Relaxed structures from a DFT study of the reaction Si-CH3 + H2O → Si-OH + CH4 of one molecule with one Si-CH3 bond in hydrogenated amorphous silicon carbonitride (SiCN:H) with 39% H (modelled as Si36N22C28H54)

They can include metastable forms, forms that only their symmetry keeps from distorting, and reference structures, such as a clean host or a free molecule. Many lattices were held, and may come from another functional. Learned potentials proposed many of the starting structures, and made any amorphous part.

A cell of the film after the reaction, with the volatile product taken out (27 C, 52 H, 22 N, 1 O and 36 Si atoms), relaxed in r2SCAN+rVV10:
138
Lattice="11.2074 -0.1609 0 -0.1613 11.5685 -0.4409 -0.002 -0.445 11.0987" pbc="T T T"
C 5.631 8.277 -0.26
Si 3.809 2.076 -0.024
C 1.289 7.958 0.012
N 3.429 3.76 0.22
N 8.22 6.753 0.174
N 6.607 10.878 0.247
C 5.71 2.309 0.342
H 0.368 8.462 0.34
Si 4.804 6.775 0.433
Si 7.568 5.186 0.538
H 6.33 0.216 0.726
N 5.82 5.366 0.698
H 10.134 10.494 0.683
N 9.125 10.471 0.805
Si 2.931 10.972 0.849
H 1.952 7.803 0.866
H 8.649 7.238 0.959
Si 5.858 9.567 1.017
Si 4.969 3.91 1.068
H 5.985 1.729 1.233
N 3.266 1.14 1.323
H 0.706 11.23 1.423
N 4.352 10.174 1.661
H 0.439 2.139 1.896
O 4.153 7.22 1.874
C 1.488 10.703 1.978
N 7.123 9.025 2.051
H 1.2 9.65 2.076
H 9.31 4.527 2.221
C 8.216 4.59 2.186
H 7.825 3.584 2.399
Si 8.624 9.805 2.362
H 0.671 4.673 2.541
H 4.194 6.636 2.646
H 6.951 8.184 2.597
H 10.516 10.929 2.608
H 9.586 8.713 2.688
C 4.335 3.571 2.765
Si 3.553 1.872 2.931
H 3.591 4.353 2.97
H 7.881 5.247 2.998
H 5.819 1.182 3.313
Si 0.533 2.467 3.345
Si 4.531 10.667 3.33
N 0.554 4.188 3.425
H 5.088 3.62 3.552
H 1.37 7.132 3.707
Si 1.67 11.354 3.728
C 4.865 0.908 3.786
H 5.808 7.409 3.829
N 8.552 10.791 3.905
H 9.486 2.088 3.977
C 2.07 1.7 4.099
H 3.917 6.12 4.075
N 10.37 1.643 4.225
Si 10.298 -0.092 4.347
N 5.885 10.035 4.292
N 3.048 10.473 4.258
H 7.252 1.855 4.671
C 1.415 6.771 4.746
N 0.308 11.099 4.838
H 5.241 4.664 4.907
Si 0.633 5.062 4.911
Si 5.803 8.41 4.93
H 9.509 5.705 4.968
Si 7.197 11.026 5.008
Si 3.226 6.769 5.212
H 0.838 7.487 5.347
H 8.256 8.149 5.273
Si 5.085 1.227 5.602
C 6.943 1.309 5.572
C 10.133 5.089 5.627
H 9.661 4.104 5.716
Si 2.308 2.492 5.846
C 4.108 8.336 5.778
C 7.393 7.9 5.908
Si 3.481 10.129 5.888
N 1.635 4.107 5.959
H 7.404 4.503 6.01
H 7.339 6.806 6.002
Si 4.977 4.335 6.327
C 4.124 2.607 6.428
H 9.617 1.843 6.55
H 10.132 5.553 6.62
N 4.762 -0.135 6.715
C 6.808 4.104 6.842
C 3.768 5.762 6.802
H 0.276 2.121 6.895
C 7.378 10.602 6.899
Si 0.83 -0.172 6.991
C 1.231 1.632 7.138
Si 7.324 2.296 7.105
C 2.144 10.368 7.168
H 1.699 9.381 7.334
Si 2.159 4.973 7.375
Si 4.278 7.454 7.398
H 10.234 9.666 7.412
C 9.073 1.815 7.502
Si 7.276 8.808 7.542
H 1.193 6.082 7.628
C 10.422 10.727 7.637
H 7.077 4.705 7.719
Si 5.942 -0.219 8.003
N 5.764 8.07 8.022
Si 8.924 0.065 8.212
H 9.616 2.422 8.235
Si 4.55 2.242 8.262
C 6.245 1.552 8.448
H 10.858 10.72 8.652
Si 1.689 2.227 8.828
N 2.147 3.931 8.78
N 3.368 8.047 8.8
H 0.786 8.646 8.817
Si 3.05 10.977 8.767
N 4.756 3.831 8.931
C 4.866 10.532 8.972
H 7.043 6.175 9.149
H 9.22 8.536 9.208
C 3.239 1.276 9.337
H 8.06 4.003 9.347
H 5.679 4.057 9.289
C 8.143 8.755 9.304
Si 4.911 8.719 9.368
H 3.398 6.579 9.749
Si 1.957 8.55 9.722
H 0.573 2.037 9.8
Si 3.415 4.284 9.914
C 8.459 0.383 10.05
Si 7.085 1.804 10.119
Si 7.318 7.258 10.129
H 5.248 -0.417 10.285
C 8.021 3.469 10.307
N 2.471 10.136 10.277
H 9.369 0.846 10.476
H 9.079 3.232 10.512
N 3.57 5.856 10.454
Si 8.09 10.313 10.518
H 1.002 6.531 10.72

A cell of the film after the reaction, with the volatile product taken out (27 C, 52 H, 22 N, 1 O and 36 Si atoms), relaxed in r2SCAN+rVV10:
138
Lattice="11.2074 -0.1609 0 -0.1613 11.5685 -0.4409 -0.002 -0.445 11.0987" pbc="T T T"
C 5.698 8.391 -0.191
C 1.308 8.041 0.04
Si 3.879 2.18 0.051
N 3.478 3.86 0.302
N 8.273 6.864 0.257
N 6.662 11.008 0.337
C 5.773 2.429 0.417
H 0.392 8.556 0.367
Si 4.85 6.896 0.506
Si 7.607 5.303 0.623
H 6.378 0.343 0.805
N 5.858 5.49 0.787
H 10.193 10.641 0.753
H 1.941 7.827 0.903
N 9.185 10.6 0.881
Si 2.985 11.066 0.919
H 8.694 7.35 1.045
Si 5.944 9.676 1.085
Si 5.016 4.027 1.153
H 6.057 1.858 1.311
N 3.351 1.225 1.399
H 0.771 11.329 1.5
N 4.399 10.198 1.76
H 0.513 2.238 1.97
O 4.187 7.301 1.959
H 3.95 8.246 2.042
N 7.202 9.135 2.121
H 1.249 9.745 2.148
C 1.55 10.796 2.053
H 9.35 4.645 2.304
C 8.255 4.702 2.268
Si 8.701 9.921 2.438
H 7.868 3.694 2.477
H 0.814 4.768 2.62
H 7.028 8.293 2.666
H 10.581 11.039 2.684
C 4.408 3.664 2.849
H 9.666 8.829 2.754
Si 3.625 1.97 3.008
H 3.697 4.47 3.077
H 7.914 5.354 3.082
H 5.892 1.277 3.385
Si 0.603 2.572 3.418
Si 4.604 10.763 3.421
N 0.618 4.292 3.496
H 5.185 3.695 3.613
H 1.411 7.249 3.805
C 4.938 0.999 3.854
H 5.87 7.515 3.891
N 8.623 10.897 3.983
H 9.557 2.196 4.054
H 3.987 6.262 4.098
Si 1.899 -0.115 4.247
C 2.14 1.796 4.171
N 10.441 1.75 4.299
N 3.115 10.57 4.334
Si 10.367 0.017 4.426
N 5.959 10.134 4.369
H 7.319 1.958 4.744
C 1.478 6.873 4.838
N 0.375 11.2 4.913
H 5.313 4.762 4.968
Si 0.701 5.163 4.986
H 9.568 5.78 5.042
Si 5.873 8.502 5.002
Si 7.267 11.13 5.086
Si 3.306 6.855 5.255
H 8.33 8.251 5.353
H 0.908 7.574 5.462
C 7.01 1.412 5.646
Si 5.153 1.327 5.675
C 10.199 5.173 5.702
H 9.737 4.184 5.797
C 4.177 8.437 5.849
Si 2.376 2.594 5.92
N 1.704 4.206 6.033
C 7.465 8.002 5.986
Si 3.55 10.223 5.967
H 7.474 4.611 6.09
H 7.415 6.909 6.083
Si 5.045 4.439 6.386
C 4.192 2.708 6.498
H 9.684 1.951 6.627
H 10.196 5.64 6.694
N 4.829 -0.035 6.787
C 6.872 4.208 6.917
C 3.841 5.859 6.872
H 0.345 2.224 6.968
C 7.445 10.708 6.976
Si 0.896 -0.069 7.067
C 1.298 1.733 7.211
Si 7.389 2.402 7.178
C 2.211 10.47 7.241
Si 2.234 5.075 7.446
H 1.765 9.483 7.405
Si 4.343 7.551 7.461
H 10.298 9.773 7.496
C 9.138 1.922 7.578
Si 7.34 8.913 7.617
H 1.268 6.183 7.705
C 10.488 10.835 7.716
H 7.132 4.806 7.798
Si 6.008 -0.114 8.076
N 5.829 8.171 8.093
Si 8.989 0.174 8.289
Si 4.615 2.347 8.335
H 9.679 2.531 8.312
C 6.31 1.657 8.521
H 10.926 10.833 8.73
Si 3.117 11.08 8.839
Si 1.754 2.329 8.902
N 2.212 4.031 8.852
N 3.431 8.149 8.866
H 0.848 8.762 8.873
N 4.818 3.927 9.02
C 4.931 10.636 9.045
H 7.116 6.287 9.22
H 9.281 8.662 9.29
C 3.304 1.377 9.413
H 8.118 4.126 9.429
H 5.743 4.162 9.367
Si 4.973 8.822 9.433
C 8.201 8.872 9.385
H 3.452 6.676 9.813
Si 2.016 8.649 9.778
H 0.637 2.137 9.872
Si 3.474 4.383 9.994
C 8.519 0.5 10.126
Si 7.144 1.921 10.192
Si 7.383 7.368 10.203
H 5.315 -0.316 10.358
C 8.07 3.59 10.387
N 2.536 10.229 10.351
N 3.626 5.959 10.523
H 9.429 0.961 10.554
H 9.126 3.357 10.604
Si 8.146 10.435 10.597
H 1.004 6.634 10.709

A cell of the film with the gas or its products, at a minimum along the reaction's path (28 C, 56 H, 22 N, 1 O and 36 Si atoms), relaxed in r2SCAN+rVV10:
143
Lattice="11.2074 -0.1609 0 -0.1613 11.5685 -0.4409 -0.002 -0.445 11.0987" pbc="T T T"
C 0.912 7.989 -0.221
C 5.479 8.341 -0.246
Si 3.671 2.135 -0.011
H 0.027 8.554 0.106
N 3.259 3.828 0.231
N 8.063 6.815 0.198
N 6.473 10.95 0.241
H 0.619 5.686 0.316
C 5.561 2.392 0.356
Si 4.585 6.855 0.421
Si 7.389 5.258 0.56
H 1.438 7.595 0.644
H 1.434 4.426 0.68
N 5.633 5.459 0.716
H 10.002 10.659 0.721
H 6.224 0.299 0.762
O 0.541 4.832 0.76
N 8.996 10.555 0.826
Si 2.801 11.027 0.855
H 8.501 7.293 0.982
Si 5.737 9.642 1.013
Si 4.806 3.991 1.093
N 3.13 1.193 1.337
H 5.828 1.814 1.25
H 0.58 11.259 1.436
H 2.933 8.086 1.726
N 4.234 10.233 1.674
H 0.29 2.173 1.948
C 3.595 7.245 1.933
N 6.998 9.094 2.045
C 1.365 10.732 1.985
H 1.074 9.677 2.076
H 9.133 4.581 2.201
C 8.039 4.656 2.202
H 2.979 6.372 2.176
H 7.643 3.655 2.427
Si 8.506 9.861 2.374
H 0.349 4.677 2.567
H 6.839 8.24 2.574
H 10.391 10.95 2.633
H 9.454 8.751 2.682
C 4.181 3.624 2.785
H 4.185 7.515 2.807
Si 3.418 1.92 2.952
H 3.442 4.401 3.019
H 7.732 5.319 3.021
H 5.697 1.25 3.326
Si 4.42 10.725 3.345
Si 0.391 2.51 3.395
N 0.402 4.218 3.486
H 4.948 3.673 3.559
C 4.747 0.966 3.799
H 1.233 7.184 3.763
H 5.735 7.445 3.859
N 8.432 10.817 3.931
H 9.354 2.105 4.037
C 1.943 1.733 4.122
Si 1.712 -0.181 4.183
H 3.829 6.106 4.156
N 10.239 1.657 4.274
N 5.769 10.08 4.306
N 2.937 10.514 4.262
Si 10.178 -0.07 4.375
H 7.14 1.904 4.688
C 1.296 6.809 4.796
H 5.126 4.696 4.928
Si 0.501 5.103 4.948
N 0.193 11.117 4.852
H 9.376 5.733 5.025
Si 5.695 8.455 4.954
Si 7.08 11.072 5.028
Si 3.115 6.783 5.237
H 8.148 8.199 5.311
H 0.735 7.523 5.415
Si 4.969 1.279 5.616
C 6.828 1.357 5.587
C 10.016 5.151 5.7
H 9.551 4.168 5.839
C 3.996 8.375 5.784
Si 2.187 2.535 5.864
C 7.281 7.951 5.941
Si 3.372 10.172 5.893
N 1.522 4.149 5.981
H 7.283 4.557 6.038
H 7.225 6.858 6.035
Si 4.858 4.38 6.348
C 4.004 2.652 6.447
H 9.498 1.904 6.574
N 4.65 -0.088 6.723
H 10.027 5.659 6.671
C 3.656 5.803 6.849
H 0.151 2.162 6.9
C 6.687 4.153 6.867
C 7.261 10.655 6.921
Si 0.71 -0.13 7
C 1.104 1.671 7.145
Si 7.205 2.346 7.122
C 2.035 10.425 7.165
H 1.595 9.435 7.314
Si 2.042 5.016 7.39
Si 4.16 7.504 7.406
H 10.108 9.719 7.449
C 8.953 1.873 7.524
Si 7.154 8.864 7.569
H 6.954 4.747 7.748
H 1.079 6.125 7.654
C 10.302 10.783 7.656
Si 5.824 -0.168 8.017
N 5.636 8.131 8.043
Si 8.805 0.125 8.232
Si 4.427 2.281 8.275
H 9.489 2.482 8.262
C 6.124 1.599 8.463
H 0.665 8.808 8.722
H 10.743 10.791 8.669
Si 1.553 2.264 8.835
N 2.022 3.959 8.779
N 3.228 8.12 8.789
Si 2.93 11.033 8.771
N 4.643 3.858 8.964
C 4.739 10.593 8.985
H 6.9 6.237 9.167
H 9.085 8.584 9.242
H 5.566 4.097 9.312
C 8.01 8.814 9.333
C 3.11 1.327 9.351
H 7.929 4.071 9.372
Si 4.768 8.784 9.377
H 3.23 6.622 9.669
Si 1.796 8.636 9.658
H 0.443 2.07 9.809
Si 3.288 4.329 9.894
C 8.337 0.452 10.069
Si 6.951 1.871 10.137
Si 7.169 7.319 10.15
H 5.125 -0.36 10.299
C 7.866 3.542 10.332
H 0.535 6.712 10.265
N 2.34 10.184 10.285
N 3.385 5.914 10.393
H 9.245 0.92 10.493
Si 7.967 10.383 10.533
H 8.921 3.322 10.573

A cell of the film with the gas or its products, at a minimum along the reaction's path (28 C, 56 H, 22 N, 1 O and 36 Si atoms), relaxed in r2SCAN+rVV10:
143
Lattice="11.2074 -0.1609 0 -0.1613 11.5685 -0.4409 -0.002 -0.445 11.0987" pbc="T T T"
C 1.049 7.998 -0.229
Si 3.771 2.187 -0.086
N 8.169 6.9 -0.054
H 0.132 8.531 0.066
N 3.397 3.872 0.179
Si 7.535 5.337 0.244
N 6.554 11.001 0.177
C 5.688 2.421 0.258
Si 4.717 6.878 0.316
H 6.257 0.329 0.621
N 5.81 5.489 0.582
H 10.076 10.623 0.613
H 8.692 7.306 0.716
H 1.596 7.698 0.659
N 9.067 10.573 0.73
Si 2.872 11.074 0.771
Si 5.805 9.681 0.923
Si 4.964 4.026 0.993
H 5.97 1.845 1.149
N 3.235 1.238 1.253
H 0.651 11.378 1.356
H 8.685 3.979 1.613
O 8.393 4.893 1.568
N 4.291 10.257 1.585
H 3.117 8.072 1.712
H 0.433 2.347 1.816
C 3.766 7.21 1.861
N 7.056 9.115 1.949
C 1.424 10.822 1.899
H 1.106 9.774 1.977
H 3.141 6.335 2.071
Si 8.573 9.862 2.279
H 6.923 8.226 2.425
H 0.192 4.787 2.615
H 9.481 8.719 2.579
H 10.442 10.768 2.573
C 4.363 3.651 2.701
H 4.384 7.419 2.731
Si 3.524 1.972 2.863
H 3.662 4.453 2.964
H 5.766 1.253 3.255
Si 0.482 2.561 3.291
H 7.793 3.128 3.251
Si 4.478 10.742 3.26
H 5.146 3.651 3.46
N 0.405 4.278 3.469
H 9.094 4.305 3.607
H 1.358 7.177 3.642
C 4.809 0.979 3.72
H 9.434 1.999 3.769
H 5.818 7.451 3.79
N 8.49 10.822 3.846
N 10.328 1.597 4.044
C 2.03 1.808 4.032
C 8.166 3.876 3.961
H 7.41 4.657 4.041
Si 1.791 -0.119 4.099
H 3.901 6.107 4.093
N 5.824 10.097 4.216
N 2.992 10.541 4.177
Si 10.254 -0.114 4.261
H 7.143 1.864 4.594
C 1.382 6.856 4.694
N 0.275 11.16 4.764
H 8.347 3.411 4.922
H 5.207 4.717 4.872
Si 0.563 5.178 4.935
Si 5.759 8.475 4.866
Si 7.133 11.088 4.938
H 9.457 5.891 5.211
Si 3.19 6.804 5.161
H 8.207 8.217 5.217
H 0.832 7.616 5.263
Si 5.013 1.288 5.541
C 6.861 1.355 5.511
C 4.058 8.399 5.695
Si 2.255 2.584 5.79
C 10.178 5.366 5.846
Si 3.418 10.187 5.81
N 1.59 4.198 5.926
C 7.344 7.981 5.855
H 7.282 6.89 5.963
H 9.708 4.453 6.223
H 7.356 4.715 6.157
Si 4.919 4.406 6.287
H 9.536 1.896 6.427
C 4.063 2.675 6.369
N 4.688 -0.075 6.644
H 10.382 6.012 6.708
H 0.213 2.199 6.829
C 3.727 5.833 6.781
C 7.313 10.687 6.821
Si 0.776 -0.093 6.914
C 6.719 4.189 6.869
Si 7.251 2.367 7.024
C 1.169 1.711 7.067
C 2.087 10.451 7.09
Si 2.12 5.057 7.345
Si 4.223 7.54 7.325
H 1.63 9.471 7.257
H 10.167 9.745 7.31
C 9.011 1.887 7.391
Si 7.214 8.914 7.465
C 10.359 10.803 7.544
H 1.184 6.183 7.613
H 6.876 4.694 7.823
Si 5.873 -0.147 7.924
N 5.694 8.194 7.948
Si 8.864 0.146 8.12
H 9.576 2.497 8.106
Si 4.48 2.303 8.195
C 6.176 1.615 8.362
H 10.787 10.784 8.562
N 2.07 3.997 8.733
N 3.291 8.158 8.705
H 0.72 8.805 8.682
Si 2.983 11.065 8.698
Si 1.619 2.299 8.764
N 4.682 3.875 8.88
C 4.797 10.635 8.907
H 6.91 6.31 9.021
H 8.011 4.02 9.088
H 9.143 8.633 9.127
H 5.602 4.113 9.234
C 8.072 8.885 9.207
C 3.172 1.36 9.284
Si 4.822 8.831 9.289
H 3.346 6.653 9.578
Si 1.865 8.646 9.608
H 0.496 2.092 9.726
Si 3.346 4.357 9.848
C 8.412 0.485 9.96
Si 7.029 1.889 10.006
Si 7.215 7.405 9.982
C 7.957 3.563 10.08
H 5.18 -0.309 10.214
N 2.402 10.214 10.21
H 9.014 3.348 10.309
N 3.512 5.948 10.3
H 9.324 0.954 10.373
H 0.731 6.64 10.35
Si 8.034 10.423 10.44
C 5.55 7.951 10.749

A cell of the film after the reaction, with the volatile product taken out (27 C, 52 H, 22 N, 1 O and 36 Si atoms), relaxed in r2SCAN+rVV10:
138
Lattice="11.2074 -0.1609 0 -0.1613 11.5685 -0.4409 -0.002 -0.445 11.0987" pbc="T T T"
C 1.028 7.992 -0.263
H 0.114 8.531 0.029
N 8.155 6.848 0.1
N 3.363 3.857 0.155
N 6.559 10.984 0.169
C 5.651 2.411 0.266
Si 4.688 6.879 0.332
Si 7.471 5.297 0.444
N 5.743 5.481 0.63
H 1.56 7.668 0.627
H 10.086 10.622 0.612
H 6.286 0.324 0.66
N 9.078 10.583 0.733
Si 2.882 11.053 0.769
H 8.538 7.328 0.911
Si 5.821 9.67 0.932
Si 4.91 4.011 1.004
H 5.936 1.843 1.162
N 3.216 1.219 1.25
H 0.657 11.271 1.34
N 4.313 10.254 1.59
H 3.06 8.102 1.681
H 0.375 2.202 1.828
O 7.994 4.765 1.922
C 3.719 7.253 1.859
C 1.444 10.757 1.898
H 8.928 4.543 2.032
N 7.082 9.121 1.966
H 1.164 9.699 1.992
H 3.105 6.376 2.09
Si 8.582 9.903 2.285
H 0.769 4.724 2.484
H 6.926 8.268 2.5
H 10.474 11.047 2.529
H 9.549 8.814 2.603
C 4.305 3.642 2.703
H 4.326 7.495 2.728
Si 3.508 1.951 2.86
H 3.597 4.438 2.963
H 5.771 1.271 3.244
Si 0.471 2.544 3.274
N 0.446 4.273 3.336
Si 4.493 10.75 3.261
H 5.096 3.663 3.454
C 4.82 0.987 3.715
H 1.315 7.229 3.663
H 5.817 7.473 3.784
N 8.508 10.877 3.833
H 9.429 2.177 3.942
C 2.017 1.776 4.018
Si 1.784 -0.145 4.089
H 3.897 6.133 4.077
N 10.318 1.734 4.172
N 5.845 10.11 4.221
N 3.005 10.547 4.178
Si 10.252 -0.003 4.279
H 7.199 1.943 4.598
C 1.366 6.841 4.691
H 5.174 4.727 4.847
Si 0.571 5.137 4.838
N 0.261 11.172 4.759
H 9.426 5.716 4.862
Si 5.771 8.486 4.872
Si 7.153 11.111 4.937
Si 3.185 6.816 5.154
H 8.222 8.236 5.222
H 0.794 7.548 5.309
Si 5.037 1.308 5.53
C 6.895 1.394 5.499
C 10.069 5.152 5.549
H 9.623 4.162 5.691
C 4.068 8.407 5.699
Si 2.255 2.569 5.771
Si 3.44 10.203 5.81
N 1.586 4.185 5.878
H 7.339 4.593 5.944
H 7.306 6.892 5.946
C 7.359 7.986 5.856
Si 4.918 4.411 6.267
C 4.067 2.679 6.359
H 9.565 1.939 6.479
H 10.059 5.664 6.519
N 4.719 -0.059 6.639
H 0.219 2.197 6.817
C 6.75 4.188 6.778
C 3.713 5.837 6.766
C 7.332 10.69 6.83
Si 0.781 -0.094 6.911
Si 7.27 2.382 7.032
C 1.174 1.708 7.058
C 2.102 10.455 7.081
H 1.658 9.467 7.238
Si 2.101 5.047 7.305
Si 4.23 7.536 7.324
H 10.178 9.753 7.348
C 9.021 1.907 7.43
Si 7.228 8.899 7.48
H 1.126 6.15 7.555
C 10.372 10.815 7.562
H 7.018 4.784 7.657
Si 5.895 -0.135 7.931
N 5.712 8.163 7.955
Si 8.876 0.158 8.139
Si 4.492 2.311 8.189
H 9.562 2.516 8.165
C 6.193 1.634 8.374
H 10.812 10.815 8.575
N 2.076 3.995 8.702
N 3.307 8.151 8.709
H 0.74 8.81 8.657
Si 2.998 11.059 8.691
Si 1.626 2.296 8.75
N 4.693 3.892 8.864
C 4.813 10.625 8.902
H 6.993 6.274 9.07
H 9.166 8.627 9.144
H 5.615 4.133 9.215
C 8.09 8.853 9.24
C 3.179 1.355 9.27
H 8.015 4.1 9.274
Si 4.847 8.815 9.293
H 3.337 6.65 9.581
Si 1.873 8.644 9.595
H 0.508 2.096 9.718
Si 3.345 4.357 9.828
C 8.411 0.485 9.976
Si 7.026 1.9 10.046
Si 7.256 7.356 10.054
H 5.196 -0.323 10.213
C 7.953 3.574 10.236
N 2.413 10.206 10.203
N 3.495 5.944 10.304
H 0.706 6.647 10.296
H 9.321 0.95 10.399
Si 8.044 10.417 10.444
H 9.007 3.338 10.462
C 5.568 7.928 10.766
Si 3.751 1.725 11.005

A cell of the film after the reaction, with the volatile product taken out (27 C, 52 H, 22 N, 1 O and 36 Si atoms), relaxed in r2SCAN+rVV10:
138
Lattice="11.2074 -0.1609 0 -0.1613 11.5685 -0.4409 -0.002 -0.445 11.0987" pbc="T T T"
C 1.056 7.934 -0.257
H 0.144 8.477 0.035
N 8.175 6.78 0.109
N 3.401 3.794 0.151
N 6.58 10.921 0.159
C 5.685 2.349 0.271
Si 4.708 6.82 0.337
Si 7.502 5.223 0.433
N 5.771 5.426 0.638
H 1.585 7.607 0.633
H 10.11 10.595 0.629
H 6.329 0.269 0.674
N 9.103 10.516 0.741
Si 2.907 10.997 0.773
H 8.64 7.242 0.886
Si 5.843 9.614 0.932
Si 4.939 3.95 1.004
H 5.969 1.785 1.169
N 3.249 1.161 1.254
H 0.687 11.251 1.353
N 4.336 10.197 1.594
H 3.086 8.044 1.688
H 0.413 2.168 1.822
O 8.117 4.601 1.844
C 3.739 7.19 1.864
C 1.467 10.716 1.903
N 7.102 9.067 1.967
H 1.167 9.663 1.989
H 3.118 6.317 2.093
Si 8.612 9.828 2.292
H 0.182 4.673 2.543
H 6.934 8.221 2.507
H 9.546 8.707 2.605
H 10.487 10.858 2.554
C 4.332 3.587 2.704
H 7.773 4.986 2.66
H 4.348 7.43 2.732
Si 3.541 1.894 2.863
H 3.606 4.372 2.95
H 5.806 1.208 3.247
Si 0.516 2.481 3.273
Si 4.523 10.69 3.265
N 0.554 4.201 3.363
H 5.109 3.612 3.47
C 4.854 0.927 3.718
H 1.339 7.178 3.69
Si 1.659 11.368 3.657
H 9.464 2.036 3.828
H 5.853 7.407 3.79
N 8.534 10.789 3.849
C 2.055 1.718 4.027
N 10.349 1.618 4.121
H 3.926 6.068 4.083
N 5.872 10.045 4.226
N 3.038 10.487 4.183
Si 10.284 -0.108 4.277
H 7.242 1.87 4.604
C 1.399 6.789 4.718
Si 0.614 5.079 4.848
H 9.478 5.68 4.83
N 0.299 11.103 4.764
H 5.227 4.672 4.864
Si 5.801 8.424 4.88
Si 7.182 11.041 4.946
Si 3.218 6.754 5.16
H 8.254 8.169 5.232
H 0.837 7.493 5.347
Si 5.071 1.246 5.533
C 6.929 1.326 5.505
C 10.1 5.113 5.537
H 9.645 4.126 5.675
C 4.101 8.344 5.705
Si 2.29 2.507 5.776
Si 3.472 10.141 5.814
N 1.618 4.121 5.887
C 7.389 7.92 5.864
H 7.387 4.539 5.976
H 7.333 6.827 5.96
Si 4.956 4.351 6.284
C 4.104 2.619 6.363
H 9.594 1.865 6.475
H 10.068 5.64 6.498
N 4.751 -0.12 6.642
H 0.253 2.133 6.818
C 6.788 4.122 6.797
C 3.747 5.774 6.773
C 7.362 10.623 6.838
Si 0.814 -0.158 6.915
Si 7.306 2.313 7.039
C 1.208 1.644 7.061
C 2.134 10.392 7.085
H 1.69 9.404 7.241
Si 2.133 4.986 7.311
Si 4.259 7.473 7.33
H 10.212 9.685 7.347
C 9.056 1.837 7.431
Si 7.257 8.833 7.489
H 1.16 6.089 7.562
C 10.405 10.747 7.564
H 7.052 4.705 7.687
Si 5.924 -0.199 7.936
N 5.741 8.098 7.962
Si 8.909 0.089 8.143
Si 4.526 2.247 8.193
H 9.602 2.445 8.162
C 6.226 1.569 8.38
H 10.844 10.744 8.578
N 2.11 3.931 8.704
N 3.334 8.091 8.711
H 0.768 8.751 8.662
Si 3.028 10.997 8.695
Si 1.658 2.232 8.754
N 4.727 3.833 8.861
C 4.84 10.562 8.905
H 7.004 6.205 9.09
H 5.647 4.067 9.221
H 9.194 8.554 9.155
C 8.118 8.783 9.248
C 3.212 1.292 9.272
H 8.099 4.016 9.283
Si 4.874 8.753 9.297
H 3.364 6.588 9.581
Si 1.901 8.584 9.6
H 0.54 2.03 9.721
Si 3.377 4.294 9.829
C 8.446 0.416 9.98
Si 7.062 1.832 10.051
Si 7.277 7.293 10.067
H 5.226 -0.389 10.217
C 7.996 3.498 10.245
N 2.441 10.146 10.208
N 3.524 5.882 10.303
H 0.729 6.59 10.303
H 9.354 0.882 10.405
Si 8.073 10.349 10.45
H 9.035 3.254 10.522
C 5.589 7.868 10.772
Si 3.785 1.663 11.007
